Trigonal MnRu4Ga3 from first principles

This crystal was derived from MnCo4Ga3 (R-3m; itself a constructed crystal) by replacing Co by Ru.

Method
The geometry is from r2SCAN (our DFT code, 500 eV cutoff) under symmetry constraints. Values from the hybrid HSE06 (our DFT code) and PBEsol (our DFT code) follow a separate relaxation.

Computing times, on virtual CPUs of a shared AMD EPYC server
Method | k-points | One run
r2SCAN (our DFT code) | 11×11×11 | 2.2 min on 2 CPUs
PBEsol (our DFT code) | 11×11×11 | 2.5 min on 1 CPU
SCAN+rVV10 (VASP) | 11×11×11 | not given
r2SCAN+rVV10 (our DFT code) | 11×11×11 | 96 s on 2 CPUs
HSE06 (our DFT code) | 9×9×9 | 71 s on 16 CPUs
PBEsol+DMFT (w2dynamics) | 10×10×10 | not given
One run is the wall time to compute the 8-atom cell from scratch, at fixed geometry with those k-points, plus any analysis of its bands, orbitals and charges, which differs between methods. DMFT's k-points and times are for primitive cells, which can have fewer atoms, and one run covers its bands and all the iterations of its loop.

r2SCAN tends to overstate a metal's moments. The formation energy's elemental references include antiferromagnetic fcc Mn. HSE06 tends to make a metal's bands too wide and its moments too large, so a GGA is often nearer to measurement. Bulk MnRu4Ga3 was computed with parallel spins. At its relaxed geometry under PBEsol, the lower of two antiparallel starts ends about 20 meV per magnetic atom lower, so the moment, gap and stability given are not the ground state's. That test may not hold for r2SCAN, which finds much larger moments.

Structure
The crystal is trigonal (R-3m). Its primitive cell in extended XYZ format, in Å:
8
Lattice="2.1165 -3.6658 0 4.2329 0 0 -2.1165 1.2219 6.9099" pbc="T T T"
Mn 0 0 0
Ru 0 0 2.582
Ru 4.233 -2.444 4.328
Ru 2.116 -1.222 0.857
Ru 2.116 -1.222 6.053
Ga 2.116 -1.222 3.455
Ga 0 0 5.22
Ga 4.233 -2.444 1.69

Stability
At 0 K, r2SCAN finds no imaginary vibration at the zone centre.

Properties
Formation energy (eV/atom): r2SCAN gives −0.331, HSE06 gives −0.376, PBEsol gives −0.266
Spin moment per atom (μB): r2SCAN gives 0.28, HSE06 gives 0.29, PBEsol gives 0.28
Volume per atom (Å³): r2SCAN gives 13.40, HSE06 gives 13.47, PBEsol gives 13.16
Bulk modulus (GPa): PBEsol gives 237

It has no band gap in r2SCAN, and the states at the Fermi level are mainly Ru d. It has none in HSE06 either. The hybrid HSE03 in our DFT code has no result, as its electronic state failed the program's own checks. Dynamical mean-field theory (PBEsol+DMFT in w2dynamics; U = 6 eV and J = 0.76 eV on Mn d; U = 4.7 eV and J = 0.62 eV on Ru d) describes the paramagnet at 600 K. Such results depend on U and J. The paramagnet is a metal whose carriers scatter off the localised d electrons of Mn, so no mass enhancement is given. It has unscreened d moments of up to 3.0 μB.